Relaxed structures from a DFT study of these cases:
- tetrakis(dimethylamido)hafnium adsorbed on a full inhibitor layer of butanal (bound by butanal → C4H7O* + H*; 3.8 per nm²) on bare C54-TiSi2(001)
- the reaction Hf(NMe2)4 → C8H23HfN4* + H* (by C-H scission; Hf(NMe2)4 = tetrakis(dimethylamido)hafnium) at a full inhibitor layer of butanal (bound by butanal → C4H7O* + H*; 3.8 per nm²) on bare C54-TiSi2(001)
- the reaction [C4H7O]* + Hf(NMe2)4 → NMe2* + [C4H7O]Hf(NMe2)3* (Hf(NMe2)4 = tetrakis(dimethylamido)hafnium) at a full inhibitor layer of butanal (bound by butanal → C4H7O* + H*; 3.8 per nm²) on bare C54-TiSi2(001)
- tetrakis(dimethylamido)hafnium adsorbed on a full inhibitor layer of butanal (bound by butanal → C4H7O* + H*; 3.8 per nm²), less one molecule per cell, on bare C54-TiSi2(001)
- the reaction [C4H7O]* + Hf(NMe2)4 → NMe2* + [C4H7O]Hf(NMe2)3* (Hf(NMe2)4 = tetrakis(dimethylamido)hafnium) at a full inhibitor layer of butanal (bound by butanal → C4H7O* + H*; 3.8 per nm²), less one molecule per cell, on bare C54-TiSi2(001)
- the reaction Hf(NMe2)4 → C8H23HfN4* + H* (by C-H scission; Hf(NMe2)4 = tetrakis(dimethylamido)hafnium) at a full inhibitor layer of butanal (bound by butanal → C4H7O* + H*; 3.8 per nm²), less one molecule per cell, on bare C54-TiSi2(001)
- the reaction Hf(NMe2)4 → Hf(NMe2)3* + NMe2* (Hf(NMe2)4 = tetrakis(dimethylamido)hafnium) at a full inhibitor layer of butanal (bound by butanal → C4H7O* + H*; 3.8 per nm²), less one molecule per cell, on bare C54-TiSi2(001)

They can include metastable forms and reference structures, such as a clean host or a free molecule. Learned potentials proposed many of the starting structures, and made any amorphous part.

A slab (C28H64HfN4O5Si64Ti32), relaxed in r2SCAN+rVV10 with the first 48 atoms held:
198
Lattice="12.5473 0 0 -1.763 12.492 0 0 0 30" pbc="T T F"
Si 4.962 0.254 6
Ti 2.242 0.781 6
Si 12.07 1.307 6
Si 9.447 1.816 6
Ti 6.727 2.342 6
Si 4.008 2.869 6
Si 1.384 3.377 6
Ti 11.212 3.904 6
Si 8.493 4.43 6
Si 5.869 4.939 6
Ti 3.15 5.465 6
Si 0.43 5.992 6
Si 10.354 6.5 6
Ti 7.634 7.027 6
Si 4.915 7.553 6
Si 2.292 8.062 6
Ti -0.428 8.588 6
Si 9.4 9.115 6
Si 6.776 9.623 6
Ti 4.057 10.15 6
Si 1.338 10.676 6
Si -1.286 11.184 6
Ti 8.542 11.711 6
Si 5.822 12.238 6
Ti 0 0 8.127
Si 9.828 0.527 8.127
Si 7.204 1.035 8.127
Ti 4.485 1.562 8.127
Si 1.765 2.088 8.127
Si 11.689 2.596 8.127
Ti 8.97 3.123 8.127
Si 6.25 3.65 8.127
Si 3.627 4.158 8.127
Ti 0.907 4.684 8.127
Si 10.735 5.211 8.127
Si 8.112 5.719 8.127
Ti 5.392 6.246 8.127
Si 2.673 6.773 8.127
Si 0.049 7.281 8.127
Ti 9.877 7.808 8.127
Si 7.158 8.334 8.127
Si 4.534 8.842 8.127
Ti 1.815 9.369 8.127
Si -0.905 9.896 8.127
Si 9.019 10.404 8.127
Ti 6.299 10.931 8.127
Si 3.58 11.457 8.127
Si 0.956 11.965 8.127
Ti 2.715 3.102 10.248
Ti 7.188 4.7 10.206
Si 4.463 5.23 10.219
Si 1.844 5.737 10.244
Si 8.937 6.787 10.234
Si 10.786 8.809 10.246
Ti 6.259 0.007 10.349
Si 3.586 0.527 10.305
Si 0.913 1.057 10.332
Ti 10.784 1.57 10.312
Si 8.072 2.137 10.3
Si 5.4 2.601 10.309
Si 0.017 3.647 10.266
Si 9.874 4.18 10.26
Ti 11.652 6.261 10.28
Si 6.32 7.235 10.263
Ti 3.621 7.768 10.284
Si 0.908 8.333 10.28
Ti 8.042 9.356 10.296
Si 5.367 9.926 10.295
Si 2.714 10.341 10.322
Ti -0.011 10.952 10.339
Si 9.86 11.468 10.273
Si 7.172 11.988 10.333
Si 2.257 4.515 12.228
Si 10.598 3.111 12.309
Si 6.684 5.976 12.31
Si 11.144 0.059 12.377
Si 5.94 1.432 12.418
Si 3.087 1.718 12.388
Si 7.4 3.454 12.376
Si -0.307 5.052 12.416
Ti 9.348 5.473 12.374
Si 11.045 7.595 12.374
Si 8.444 7.968 12.431
Ti 5.858 8.554 12.399
Si 3.354 9.085 12.356
Si 0.188 9.424 12.355
Ti 10.216 10.107 12.409
Si 7.655 10.759 12.381
Ti 8.601 0.928 12.533
Ti 4.856 3.998 12.461
Si 4.096 6.487 12.512
Ti 1.424 7.082 12.45
Si 4.727 11.097 12.483
Ti 2.167 11.611 12.457
Si -0.357 12.439 12.507
Ti 0.588 2.561 12.609
O 9.561 2.548 13.586
H 2.87 6.72 13.592
H 4.784 7.615 13.62
H 7.446 8.357 13.633
O 1.19 10.104 13.577
H 3.625 11.465 13.645
C 4.531 1.88 13.73
C 8.725 3.818 13.713
H 0.182 5.956 13.676
C 2.025 8.849 13.712
C 6.241 11.146 13.723
C 10.839 11.932 13.79
O 10.868 10.542 14.096
O 6.498 12.481 14.145
O 4.776 3.221 14.174
N 0.626 3.088 14.611
H 3.974 0.003 14.713
H 5.769 9.239 14.681
H 2.705 3.424 14.844
H 11.864 1.122 14.948
H 11.089 2.992 14.903
C 4.287 1.03 14.975
H 6.366 4.697 15.018
C 6.044 10.274 14.959
C 12.175 0.094 15.1
H 7.592 5.943 15.134
C 8.338 3.917 15.169
C 2.396 8.776 15.171
C 12.015 3.357 15.35
C 1.76 3.629 15.339
H 3.182 8.029 15.317
H 6.347 0.554 15.379
H 1.673 4.728 15.436
H 10.084 6.304 15.414
H 8.119 9.867 15.352
H 9.529 12.031 15.439
H 3.43 1.457 15.51
H 8.009 2.932 15.533
H 11.895 4.501 15.461
C 7.294 4.965 15.528
H 2.828 9.749 15.464
H 5.166 10.656 15.501
H 9.263 4.137 15.766
H 0.386 9.151 15.836
H 1.506 0.736 15.907
C 5.485 0.965 15.914
H 0.86 7.462 15.902
C 7.241 10.231 15.899
H 10.714 7.842 15.995
C 1.215 8.483 16.096
H -0.572 11.51 16.091
C 0.73 0.008 16.155
H 5.75 1.991 16.189
H 7.469 11.256 16.209
C 10.066 6.997 16.267
H 12.123 2.885 16.377
H 1.806 3.214 16.361
H 9.038 7.37 16.363
H 6.767 8.322 16.813
H 3.168 11.602 16.889
H 9.858 1.68 16.974
C 7.031 5.059 17.024
C 6.973 9.354 17.114
C 5.189 0.139 17.157
H 6.217 5.758 17.229
H 6.741 4.086 17.429
Hf 11.004 4.399 17.421
N 10.522 6.348 17.492
C 0.224 0.238 17.574
H 7.916 5.4 17.57
C 1.595 8.66 17.56
H 4.345 0.551 17.719
H 12.33 1.233 17.7
H 8.276 1.834 17.735
H 0.865 5.956 17.697
H 6.104 9.712 17.675
H 6.051 0.098 17.828
H 2.443 8.021 17.828
H 7.828 9.339 17.794
H 1.89 9.693 17.76
H 10.238 11.999 17.836
C 9.356 1.909 17.921
H 0.769 8.415 18.232
H 1.032 0.151 18.304
N 9.716 3.23 18.411
H 2.014 4.787 18.363
H 11.061 8.179 18.385
C 1.059 5.298 18.548
H 9.634 1.126 18.64
C 10.515 7.255 18.619
N -0.027 4.346 18.726
H 9.49 7.543 18.894
H 1.18 5.932 19.436
H 7.928 3.563 19.487
H 10.985 6.789 19.488
C 9.017 3.58 19.629
H 1.121 2.891 19.732
C 0.201 3.477 19.863
H 11.916 2.784 19.983
H 9.295 4.585 19.957
H 9.258 2.879 20.44
H 0.312 4.059 20.788

A slab (C28H64HfN4O5Si64Ti32), relaxed in r2SCAN+rVV10 with the first 48 atoms held:
198
Lattice="12.5473 0 0 -1.763 12.492 0 0 0 30" pbc="T T F"
Si 4.962 0.254 6
Ti 2.242 0.781 6
Si 12.07 1.307 6
Si 9.447 1.816 6
Ti 6.727 2.342 6
Si 4.008 2.869 6
Si 1.384 3.377 6
Ti 11.212 3.904 6
Si 8.493 4.43 6
Si 5.869 4.939 6
Ti 3.15 5.465 6
Si 0.43 5.992 6
Si 10.354 6.5 6
Ti 7.634 7.027 6
Si 4.915 7.553 6
Si 2.292 8.062 6
Ti -0.428 8.588 6
Si 9.4 9.115 6
Si 6.776 9.623 6
Ti 4.057 10.15 6
Si 1.338 10.676 6
Si -1.286 11.184 6
Ti 8.542 11.711 6
Si 5.822 12.238 6
Ti 0 0 8.127
Si 9.828 0.527 8.127
Si 7.204 1.035 8.127
Ti 4.485 1.562 8.127
Si 1.765 2.088 8.127
Si 11.689 2.596 8.127
Ti 8.97 3.123 8.127
Si 6.25 3.65 8.127
Si 3.627 4.158 8.127
Ti 0.907 4.684 8.127
Si 10.735 5.211 8.127
Si 8.112 5.719 8.127
Ti 5.392 6.246 8.127
Si 2.673 6.773 8.127
Si 0.049 7.281 8.127
Ti 9.877 7.808 8.127
Si 7.158 8.334 8.127
Si 4.534 8.842 8.127
Ti 1.815 9.369 8.127
Si -0.905 9.896 8.127
Si 9.019 10.404 8.127
Ti 6.299 10.931 8.127
Si 3.58 11.457 8.127
Si 0.956 11.965 8.127
Si -0.008 3.668 10.232
Ti 7.186 4.707 10.216
Si 4.459 5.22 10.233
Si 1.859 5.742 10.24
Si 8.936 6.783 10.24
Si 10.78 8.823 10.246
Si 3.593 0.536 10.301
Si 0.902 1.025 10.28
Ti 10.779 1.583 10.287
Si 8.066 2.149 10.301
Si 5.388 2.611 10.317
Ti 2.697 3.107 10.275
Si 9.866 4.17 10.278
Ti 11.653 6.258 10.312
Si 6.327 7.221 10.291
Ti 3.621 7.769 10.285
Si 0.912 8.333 10.281
Ti 8.044 9.364 10.306
Si 5.372 9.926 10.295
Si 2.719 10.35 10.314
Ti 0 10.931 10.293
Si 9.868 11.467 10.284
Si 7.164 11.997 10.323
Ti 6.251 0.012 10.357
Si 2.261 4.525 12.239
Si 11.115 0.149 12.339
Si 10.632 3.114 12.344
Si 0.213 9.45 12.34
Si 5.917 1.453 12.423
Ti 0.608 2.478 12.357
Si 7.418 3.451 12.379
Si -0.222 4.985 12.444
Ti 9.369 5.472 12.395
Si 6.703 5.956 12.375
Ti 1.439 7.094 12.447
Si 11.026 7.655 12.373
Si 8.466 7.982 12.436
Ti 5.879 8.581 12.408
Si 3.354 9.095 12.352
Ti 10.248 10.131 12.442
Si 7.687 10.797 12.37
Ti 2.196 11.645 12.444
Si -0.326 12.38 12.353
Ti 8.585 0.933 12.537
Si 3.006 1.742 12.452
Ti 4.869 4.006 12.501
Si 4.123 6.503 12.508
Si 4.727 11.091 12.48
H 1.983 2.489 13.613
O 9.611 2.494 13.584
H 2.902 6.745 13.59
H 4.805 7.639 13.611
H 7.481 8.361 13.638
O 1.2 10.127 13.579
H 3.64 11.477 13.649
C 4.481 1.872 13.728
C 8.781 3.753 13.681
H 0.216 5.946 13.686
C 2.011 8.861 13.71
C 6.243 11.14 13.703
C 10.781 12.257 13.658
O 10.603 10.917 14.12
O 6.458 12.484 14.133
O 4.664 3.223 14.204
H -0.032 1.777 14.461
H 5.881 9.211 14.677
H 2.129 12.477 14.674
C 0.045 0.734 14.839
H 10.316 5.95 14.751
C 6.118 10.26 14.944
C 4.217 1.004 14.956
C 8.413 3.929 15.134
H 0.716 4.234 15.071
H 2.479 4.845 15.056
H 7.629 4.691 15.199
H 3.298 8.104 15.217
C 2.407 8.736 15.16
H -0.494 8.955 15.249
H 8.244 10.079 15.181
H 10.563 0.224 15.333
H 1.026 0.67 15.332
H 6.28 0.557 15.375
H 3.351 1.44 15.478
H 7.978 2.987 15.506
H 5.177 6.438 15.477
H 2.705 9.736 15.516
H 5.246 10.603 15.521
C 1.679 4.319 15.569
H 10.426 3.639 15.8
C 10.046 5.764 15.802
H 1.119 7.143 15.808
C 7.37 10.294 15.808
C 11.47 0.527 15.863
C 5.39 0.893 15.918
C 9.601 4.327 16.016
H 5.222 4.759 16.006
H 9.257 6.475 16.064
C 1.348 8.174 16.113
C 0.06 8.982 16.188
H 7.497 11.317 16.165
H 11.227 1.485 16.333
H 5.615 1.894 16.301
C 5.343 5.798 16.355
H 10.938 6.017 16.382
H 0.265 10.035 16.402
H 10.246 11.023 16.503
H 7.176 8.305 16.641
H 6.388 5.925 16.672
H 3.178 11.41 16.681
N 1.872 3.844 16.765
H -0.182 3.351 16.922
C 10.069 12.004 16.941
H -0.6 8.599 16.973
C 7.326 9.334 16.982
H 9.336 4.175 17.07
H 1.802 8.118 17.11
H 4.436 8.199 17.13
C 3.313 12.428 17.058
H 0.949 2.017 17.231
C 0.777 3.086 17.374
N 4.416 6.109 17.433
H -1.563 12.3 17.465
H 4.147 0.216 17.563
H 8.258 9.366 17.551
H 6.507 9.58 17.664
H 9.274 11.919 17.687
H 4.112 12.398 17.803
C 4.537 7.46 17.935
H 6.567 3.92 18.117
Hf 3.435 4.534 18.143
H 1.243 6.232 18.245
H 0.731 3.288 18.447
H 5.515 7.618 18.404
H 6.551 2.184 18.452
H 3.764 7.656 18.681
C 6.197 3.161 18.808
N 4.751 3.202 18.884
C 1.277 6.085 19.332
H 4.505 1.182 19.475
H 0.298 5.691 19.64
N 2.358 5.186 19.705
H 3.122 2.229 19.81
C 4.219 2.193 19.784
H 6.653 3.342 19.791
H 1.398 7.078 19.786
H 4.575 2.342 20.813
C 2.434 4.979 21.133
H 3.268 4.323 21.382
H 1.511 4.527 21.526
H 2.582 5.929 21.664

A slab (C28H64HfN4O5Si64Ti32), relaxed in r2SCAN+rVV10 with the first 48 atoms held:
198
Lattice="12.5473 0 0 -1.763 12.492 0 0 0 30" pbc="T T F"
Si 4.962 0.254 6
Ti 2.242 0.781 6
Si 12.07 1.307 6
Si 9.447 1.816 6
Ti 6.727 2.342 6
Si 4.008 2.869 6
Si 1.384 3.377 6
Ti 11.212 3.904 6
Si 8.493 4.43 6
Si 5.869 4.939 6
Ti 3.15 5.465 6
Si 0.43 5.992 6
Si 10.354 6.5 6
Ti 7.634 7.027 6
Si 4.915 7.553 6
Si 2.292 8.062 6
Ti -0.428 8.588 6
Si 9.4 9.115 6
Si 6.776 9.623 6
Ti 4.057 10.15 6
Si 1.338 10.676 6
Si -1.286 11.184 6
Ti 8.542 11.711 6
Si 5.822 12.238 6
Ti 0 0 8.127
Si 9.828 0.527 8.127
Si 7.204 1.035 8.127
Ti 4.485 1.562 8.127
Si 1.765 2.088 8.127
Si 11.689 2.596 8.127
Ti 8.97 3.123 8.127
Si 6.25 3.65 8.127
Si 3.627 4.158 8.127
Ti 0.907 4.684 8.127
Si 10.735 5.211 8.127
Si 8.112 5.719 8.127
Ti 5.392 6.246 8.127
Si 2.673 6.773 8.127
Si 0.049 7.281 8.127
Ti 9.877 7.808 8.127
Si 7.158 8.334 8.127
Si 4.534 8.842 8.127
Ti 1.815 9.369 8.127
Si -0.905 9.896 8.127
Si 9.019 10.404 8.127
Ti 6.299 10.931 8.127
Si 3.58 11.457 8.127
Si 0.956 11.965 8.127
Si -0.01 3.669 10.233
Ti 7.183 4.708 10.217
Si 4.457 5.222 10.23
Si 1.855 5.747 10.236
Si 8.934 6.785 10.242
Si 10.779 8.826 10.246
Si 3.592 0.535 10.3
Si 0.903 1.022 10.277
Ti 10.776 1.582 10.289
Si 8.066 2.149 10.3
Si 5.387 2.61 10.313
Ti 2.698 3.102 10.267
Si 9.862 4.174 10.281
Ti 11.654 6.255 10.322
Si 6.33 7.224 10.286
Ti 3.623 7.772 10.283
Si 0.914 8.333 10.283
Ti 8.045 9.367 10.307
Si 5.372 9.927 10.293
Si 2.719 10.35 10.315
Ti 0 10.931 10.294
Si 9.866 11.47 10.289
Si 7.167 11.995 10.326
Ti 6.25 0.013 10.35
Si 2.248 4.513 12.221
Si 10.623 3.113 12.348
Si 0.222 9.451 12.342
Si 11.12 0.155 12.352
Si 5.916 1.45 12.419
Si 2.999 1.748 12.442
Ti 0.595 2.465 12.351
Si 7.411 3.445 12.375
Ti 9.366 5.478 12.403
Si 6.701 5.96 12.377
Ti 1.436 7.088 12.449
Si 11.027 7.663 12.371
Si 8.468 7.99 12.438
Ti 5.878 8.577 12.407
Si 3.361 9.098 12.356
Ti 10.25 10.131 12.445
Si 7.69 10.799 12.383
Ti 2.201 11.649 12.443
Si -0.324 12.38 12.356
Ti 8.581 0.933 12.535
Ti 4.863 4 12.489
Si -0.216 4.973 12.474
Si 4.131 6.505 12.488
Si 4.737 11.101 12.468
H 1.967 2.516 13.599
O 9.601 2.505 13.593
H 2.908 6.731 13.582
H 4.795 7.65 13.613
H 7.483 8.372 13.645
O 1.208 10.129 13.581
H 3.648 11.485 13.642
C 4.475 1.867 13.721
C 8.757 3.756 13.683
H 0.228 5.949 13.701
C 2.021 8.864 13.71
C 6.247 11.161 13.705
C 10.789 12.257 13.668
O 8.231 0.008 14.146
O 10.612 10.912 14.122
O 4.673 3.217 14.197
H 0.082 1.765 14.545
H 5.819 9.239 14.623
H 2.189 4.72 14.714
H 10.268 6.004 14.656
H 2.132 12.469 14.664
C 0.082 0.703 14.873
C 4.198 1.001 14.948
C 6.05 10.275 14.93
C 8.374 3.939 15.133
H 7.522 4.629 15.177
H 3.271 8.071 15.235
C 2.39 8.718 15.165
H 3.839 5.376 15.274
H -0.464 9.225 15.348
H 1.044 0.555 15.386
H 6.268 0.62 15.409
H 10.537 0.745 15.36
H 8.155 10.442 15.366
H 5.136 10.614 15.44
H 3.314 1.425 15.451
H 8.024 2.973 15.528
C 2.847 5.019 15.53
H 2.695 9.707 15.543
C 9.879 5.91 15.682
H 0.96 7.198 15.677
H 5.621 7.198 15.73
H 9.018 6.58 15.764
C 11.483 0.507 15.856
C 5.352 0.911 15.937
H 10.387 3.826 15.867
C 7.224 10.267 15.916
C 9.513 4.472 16.005
H 0.615 4.195 16.098
C 1.294 8.163 16.079
H 9.684 11.939 16.11
H 5.53 1.914 16.338
H 10.676 6.296 16.323
C 0.095 9.082 16.272
H 7.319 9.269 16.359
H 5.772 5.609 16.485
H 0.413 10.075 16.606
H 6.978 12.303 16.607
C 5.828 6.691 16.683
H 3.262 11.388 16.656
N 2.483 4.92 16.765
H 11.672 2.404 16.896
C 1.13 4.434 17.032
H 6.867 6.904 16.968
H -0.594 8.679 17.02
C 7.064 11.3 17.027
C 11.644 1.336 17.121
H 9.229 4.388 17.061
H 1.755 7.952 17.054
H 4.686 9.097 17.146
C 3.294 12.407 17.051
H 4.082 0.103 17.513
H 0.024 1.079 17.644
H 0.565 5.2 17.567
H 6.16 11.104 17.609
H 1.171 3.539 17.656
N 4.89 7.082 17.73
H 7.915 11.282 17.712
H 10.813 1.17 17.811
H 4.054 12.434 17.835
H 6.767 2.939 17.949
C 4.928 8.495 18.031
H 7.049 4.641 18.346
Hf 3.876 5.492 18.368
H 5.924 8.801 18.375
H 4.522 1.951 18.525
C 6.535 3.735 18.669
N 5.11 3.97 18.764
H 4.209 8.737 18.816
H 2.049 7.58 18.983
C 4.373 2.796 19.203
H 3.291 3 19.23
H 6.951 3.438 19.641
C 1.926 7.06 19.94
N 2.749 5.863 19.993
H 0.859 6.823 20.043
H 4.664 2.483 20.215
H 2.192 7.77 20.734
H 3.264 4.302 21.298
C 2.613 5.175 21.259
H 1.579 4.842 21.425
H 2.883 5.832 22.097

A slab (C28H64HfN4O5Si64Ti32), relaxed in r2SCAN+rVV10 with the first 48 atoms held:
198
Lattice="12.5473 0 0 -1.763 12.492 0 0 0 30" pbc="T T F"
Si 4.962 0.254 6
Ti 2.242 0.781 6
Si 12.07 1.307 6
Si 9.447 1.816 6
Ti 6.727 2.342 6
Si 4.008 2.869 6
Si 1.384 3.377 6
Ti 11.212 3.904 6
Si 8.493 4.43 6
Si 5.869 4.939 6
Ti 3.15 5.465 6
Si 0.43 5.992 6
Si 10.354 6.5 6
Ti 7.634 7.027 6
Si 4.915 7.553 6
Si 2.292 8.062 6
Ti -0.428 8.588 6
Si 9.4 9.115 6
Si 6.776 9.623 6
Ti 4.057 10.15 6
Si 1.338 10.676 6
Si -1.286 11.184 6
Ti 8.542 11.711 6
Si 5.822 12.238 6
Ti 0 0 8.127
Si 9.828 0.527 8.127
Si 7.204 1.035 8.127
Ti 4.485 1.562 8.127
Si 1.765 2.088 8.127
Si 11.689 2.596 8.127
Ti 8.97 3.123 8.127
Si 6.25 3.65 8.127
Si 3.627 4.158 8.127
Ti 0.907 4.684 8.127
Si 10.735 5.211 8.127
Si 8.112 5.719 8.127
Ti 5.392 6.246 8.127
Si 2.673 6.773 8.127
Si 0.049 7.281 8.127
Ti 9.877 7.808 8.127
Si 7.158 8.334 8.127
Si 4.534 8.842 8.127
Ti 1.815 9.369 8.127
Si -0.905 9.896 8.127
Si 9.019 10.404 8.127
Ti 6.299 10.931 8.127
Si 3.58 11.457 8.127
Si 0.956 11.965 8.127
Ti 2.711 3.088 10.238
Si 0.001 3.687 10.212
Ti 7.192 4.699 10.197
Si 4.466 5.205 10.214
Ti 6.256 0.022 10.322
Si 3.604 0.519 10.322
Si 0.923 1.014 10.263
Ti 10.805 1.583 10.316
Si 8.087 2.148 10.319
Si 5.404 2.611 10.299
Si 9.857 4.194 10.265
Si 1.895 5.686 10.273
Ti 11.643 6.276 10.328
Si 8.954 6.803 10.255
Si 6.336 7.22 10.286
Ti 3.617 7.747 10.262
Si 0.886 8.287 10.309
Si 10.776 8.809 10.299
Ti 8.047 9.398 10.29
Si 5.379 9.923 10.264
Si 2.71 10.331 10.307
Ti 0.005 10.9 10.322
Si 9.86 11.495 10.312
Si 7.172 12.004 10.348
Ti 0.544 2.451 12.291
Si 10.61 3.184 12.32
Si 2.256 4.389 12.302
Si 6.761 5.939 12.341
Si 3.386 9.079 12.301
Si 5.913 1.469 12.402
Si 3.03 1.707 12.415
Si 7.422 3.458 12.395
Si -0.204 4.988 12.419
Ti 9.414 5.507 12.408
Si 8.531 8.057 12.373
Ti 5.92 8.625 12.379
Si 0.158 9.275 12.425
Ti 10.286 10.202 12.44
Si 7.716 10.8 12.405
Si 4.732 11.096 12.373
Si -0.331 12.349 12.362
Si 11.154 0.198 12.453
Ti 4.9 4.006 12.465
Si 4.211 6.498 12.46
Ti 1.545 7.038 12.458
Ti 2.194 11.57 12.456
Ti 8.591 0.938 12.577
Si 10.799 7.795 13.153
H 3.038 6.692 13.542
H 4.942 7.553 13.54
H 7.401 8.349 13.507
O 9.618 2.505 13.555
H 0.354 5.948 13.614
O 1.243 10.003 13.599
H 3.66 11.469 13.582
C 4.472 1.91 13.728
C 8.775 3.767 13.712
C 2.119 8.781 13.706
C 6.188 11.083 13.667
C -1.707 12.259 13.774
O 6.387 12.418 14.116
H 1.053 2.644 14.203
O 4.633 3.26 14.156
O 10.608 10.906 14.321
H 11.819 2.371 14.547
H 5.78 9.094 14.474
H 4.195 0.005 14.725
C 5.727 10.158 14.796
C 0.295 2.155 14.869
H 8.644 7.247 14.908
C 0.516 0.658 14.95
C 4.371 1.062 14.991
H 3.672 8.165 15.012
H 4.657 10.333 14.962
H 1.579 0.465 15.136
N 10.647 7.99 15.075
C 2.662 8.574 15.111
H 8.766 8.991 15.055
C 8.47 3.818 15.2
H 7.479 5.742 15.215
H 6.487 0.864 15.295
H 6.398 4.377 15.286
H 8.659 12.361 15.261
H 10.533 5.891 15.409
C 9.211 8.05 15.397
H 8.213 2.796 15.517
H -0.382 6.559 15.467
H 1.772 6.667 15.476
H 3.486 1.393 15.552
H 2.79 9.544 15.607
H 9.398 4.061 15.741
C 7.356 4.75 15.659
C 11.133 6.756 15.734
H 0.003 0.309 15.845
C 5.609 1.163 15.876
H 0.752 9.971 15.871
C 1.89 7.615 16.016
H 5.743 2.217 16.137
H 0.361 3.942 16.09
C 6.407 10.213 16.15
H 7.491 10.209 16.051
C 0.558 2.872 16.191
H 0.881 7.99 16.199
H 1.505 11.52 16.161
C 10.328 0.014 16.336
Hf 10.685 10.177 16.427
H 1.599 2.751 16.5
H 9.058 7.926 16.469
H 9.258 0.053 16.556
H 10.733 1.005 16.592
H 6.226 8.097 16.617
C 0.932 10.722 16.645
H 6.148 11.164 16.618
H 11.048 6.858 16.818
H 3.725 11.742 16.903
H -0.083 2.475 16.982
C 5.942 9.068 17.038
C 5.532 0.318 17.14
H 4.855 9.072 17.141
N 9.234 11.455 17.09
C 7.319 4.866 17.177
H 3.579 6.916 17.178
N -0.314 11.192 17.168
C 2.589 7.349 17.341
H 1.581 10.27 17.415
H 6.499 5.506 17.51
H 7.185 3.886 17.643
H 8.252 5.288 17.562
H 2.1 0.629 17.694
H 4.648 0.557 17.738
H 6.411 0.479 17.768
H 2.72 8.268 17.92
H 2.015 6.652 17.956
H 6.367 9.138 18.041
N 10.599 8.936 18.098
C -0.173 12.248 18.131
H 8.51 8.697 18.248
H 0.134 8.981 18.442
H 0.614 0.079 18.493
C 8.863 11.585 18.491
H 9.434 7.229 18.626
H 7.791 11.38 18.639
C 9.432 8.331 18.702
H 10.8 0.121 18.843
H -0.651 7.474 18.926
C -0.778 8.569 18.872
H 0.428 11.926 18.995
H 9.441 10.908 19.117
H 9.378 8.566 19.777
H -0.853 8.927 19.912
